Relaxed structures: P-3m1 Ni2In3(0001) on Fm-3m Pd(110)

5 cells of Ni2In3(0001) on 8 of Pd(110), with [1-100] along [001]; the film is strained by +2.8% and +0.7% in the plane and −0.6% along its normal. The learned potential PET-MAD placed the film on the substrate, for up to three pairs of terminations. DFT then relaxed up to 6 Å on each side of the interface, with the rest of the substrate held and the rest of the film rigid, and the same atoms of each slab alone.

The interface (45 In, 30 Ni and 72 Pd atoms), relaxed in r2SCAN+rVV10:
147
Lattice="0 7.7944 0 -11.023 -3.8972 0 0 0 40.32" pbc="T T F"
Pd -11.015 0 7.019
Pd -8.26 0 7.019
Pd -5.504 0 7.019
Pd -2.748 0 7.019
Pd -11.015 3.897 7.019
Pd -8.26 3.897 7.019
Pd -5.504 3.897 7.019
Pd -2.748 3.897 7.019
Pd -9.638 -1.948 8.288
Pd -6.882 -1.948 8.288
Pd -9.638 1.949 8.288
Pd -6.882 1.949 8.288
Pd -4.127 1.949 8.288
Pd -1.371 1.949 8.288
Pd -4.127 5.847 8.288
Pd -1.371 5.847 8.288
Pd -11.017 -3.895 9.701
Pd -11.017 0.002 9.701
Pd -8.261 0.002 9.701
Pd -5.505 0.002 9.701
Pd -2.749 0.002 9.701
Pd -8.261 3.899 9.701
Pd -5.505 3.899 9.701
Pd -2.749 3.899 9.701
Pd -9.644 -1.948 11.073
Pd -6.888 -1.948 11.073
Pd -9.644 1.95 11.073
Pd -6.888 1.949 11.073
Pd -4.133 1.95 11.073
Pd -1.377 1.95 11.073
Pd -4.133 5.847 11.073
Pd -1.377 5.847 11.073
Pd -8.267 0 12.421
Pd -5.512 0 12.421
Pd -2.756 0 12.421
Pd 0 0 12.421
Pd -8.267 3.897 12.421
Pd -5.512 3.897 12.421
Pd -2.756 3.897 12.421
Pd 0 3.897 12.421
Pd -9.646 -1.953 13.799
Pd -6.898 -1.949 13.829
Pd -9.646 1.945 13.801
Pd -6.889 1.948 13.787
Pd -1.379 1.948 13.789
Pd -4.134 1.955 13.827
Pd -4.133 5.843 13.78
Pd -1.37 5.844 13.829
Pd -8.267 -0.004 15.203
Pd -5.505 -0.011 15.166
Pd -2.76 -0.016 15.164
Pd -8.258 3.884 15.178
Pd -5.517 3.909 15.183
Pd -2.751 3.911 15.186
Pd -0.006 3.883 15.181
Pd -0.005 7.79 15.206
Pd -9.59 -1.977 16.52
Pd -9.696 1.923 16.521
Pd -6.832 1.925 16.481
Pd -1.435 1.921 16.479
Pd -4.134 5.846 16.477
Pd -4.131 1.975 16.628
Pd -6.94 -1.936 16.652
Pd -1.321 5.857 16.657
Pd -5.508 -0.051 17.91
Pd -2.758 -0.061 17.908
Pd -8.25 3.637 17.93
Pd -0.018 3.623 17.935
Pd -5.502 3.994 17.976
Pd -2.768 4.002 17.976
Pd -11.012 -3.559 18.173
Pd -8.278 0.32 18.152
In -8.775 -1.966 19.165
In -10.543 1.93 19.155
In -4.144 5.905 19.235
In -6.459 1.979 19.253
In -1.839 1.979 19.252
Ni -6.405 -0.594 20.344
Ni -1.879 -0.591 20.348
Ni -4.14 3.294 20.313
Ni -10.724 -0.589 20.476
Ni -8.59 3.309 20.47
In -4.147 0.703 20.932
In -6.362 4.611 20.919
In -1.929 4.613 20.92
In -10.774 -3.2 21.124
In -8.541 0.697 21.117
Ni -8.543 -1.894 21.787
Ni -10.781 2 21.782
Ni -6.326 2.037 21.821
Ni -1.979 2.035 21.821
Ni -4.154 5.926 21.805
In -6.333 -0.599 22.906
In -1.964 -0.6 22.906
In -4.148 3.327 22.888
In -10.782 -0.575 22.961
In -8.536 3.32 22.959
In -8.565 -1.911 24.431
In -10.769 1.986 24.431
In -6.36 1.986 24.431
In -1.951 1.986 24.431
In -4.155 5.884 24.431
Ni -10.769 -0.61 25.554
Ni -6.36 -0.61 25.554
Ni -1.951 -0.61 25.554
Ni -8.565 3.287 25.554
Ni -4.155 3.287 25.554
In -10.769 -3.2 26.286
In -8.565 0.697 26.286
In -4.155 0.697 26.286
In -6.36 4.594 26.286
In -1.951 4.594 26.286
Ni -8.565 -1.893 27.018
Ni -10.769 2.004 27.018
Ni -6.36 2.004 27.018
Ni -1.951 2.004 27.018
Ni -4.155 5.901 27.018
In -10.769 -0.593 28.141
In -6.36 -0.593 28.141
In -1.951 -0.593 28.141
In -8.565 3.305 28.141
In -4.155 3.305 28.141
In -8.565 -1.919 29.67
In -10.769 1.978 29.67
In -6.36 1.978 29.67
In -1.951 1.978 29.67
In -4.155 5.876 29.67
Ni -10.769 -0.621 30.713
Ni -6.36 -0.622 30.713
Ni -1.951 -0.622 30.713
Ni -8.565 3.276 30.713
Ni -4.155 3.276 30.713
In -10.767 -3.21 31.566
In -8.562 0.688 31.566
In -4.153 0.688 31.566
In -6.358 4.585 31.566
In -1.949 4.585 31.566
Ni -8.56 -1.897 32.247
Ni -10.764 2.001 32.247
Ni -6.355 2.001 32.247
Ni -1.946 2.001 32.247
Ni -4.151 5.898 32.247
In -10.76 -0.613 33.329
In -6.351 -0.613 33.329
In -1.942 -0.613 33.329
In -8.556 3.284 33.329
In -4.146 3.284 33.329

The strained slab of P-3m1 Ni2In3(0001) alone (45 In and 30 Ni atoms), relaxed in r2SCAN+rVV10:
75
Lattice="0 7.7944 0 -11.023 -3.8972 0 0 0 28" pbc="T T F"
In -8.552 -1.889 6.946
In -10.756 2.008 6.946
In -6.347 2.009 6.946
In -1.938 2.009 6.946
In -4.143 5.906 6.946
Ni -10.753 -0.608 8.005
Ni -6.343 -0.609 8.005
Ni -1.934 -0.609 8.005
Ni -8.548 3.289 8.005
Ni -4.139 3.289 8.005
In -10.756 -3.191 8.705
In -8.551 0.706 8.705
In -4.142 0.706 8.705
In -6.346 4.603 8.705
In -1.937 4.603 8.705
Ni -8.553 -1.883 9.562
Ni -10.758 2.014 9.562
Ni -6.348 2.014 9.562
Ni -1.939 2.014 9.562
Ni -4.144 5.911 9.562
In -10.756 -0.584 10.595
In -6.346 -0.584 10.595
In -1.937 -0.584 10.595
In -8.551 3.314 10.595
In -4.142 3.314 10.595
In -8.559 -1.909 12.144
In -10.764 1.989 12.144
In -6.354 1.989 12.144
In -1.945 1.989 12.144
In -4.15 5.886 12.144
Ni -10.764 -0.608 13.267
Ni -6.354 -0.608 13.267
Ni -1.945 -0.608 13.267
Ni -8.559 3.289 13.267
Ni -4.15 3.289 13.267
In -10.764 -3.198 13.999
In -8.559 0.699 13.999
In -4.15 0.699 13.999
In -6.354 4.597 13.999
In -1.945 4.597 13.999
Ni -8.559 -1.891 14.732
Ni -10.764 2.006 14.732
Ni -6.354 2.006 14.732
Ni -1.945 2.006 14.732
Ni -4.15 5.904 14.732
In -10.764 -0.59 15.854
In -6.354 -0.59 15.854
In -1.945 -0.59 15.854
In -8.559 3.307 15.854
In -4.15 3.307 15.854
In -8.559 -1.917 17.383
In -10.764 1.981 17.383
In -6.354 1.981 17.383
In -1.945 1.981 17.383
In -4.15 5.878 17.383
Ni -10.764 -0.619 18.426
Ni -6.354 -0.619 18.426
Ni -1.945 -0.619 18.426
Ni -8.559 3.278 18.426
Ni -4.15 3.278 18.426
In -10.761 -3.207 19.279
In -8.557 0.69 19.279
In -4.148 0.69 19.279
In -6.352 4.587 19.279
In -1.943 4.587 19.279
Ni -8.554 -1.894 19.96
Ni -10.759 2.003 19.96
Ni -6.35 2.003 19.96
Ni -1.94 2.003 19.96
Ni -4.145 5.9 19.96
In -10.755 -0.611 21.042
In -6.345 -0.611 21.042
In -1.936 -0.611 21.042
In -8.55 3.287 21.042
In -4.141 3.287 21.042
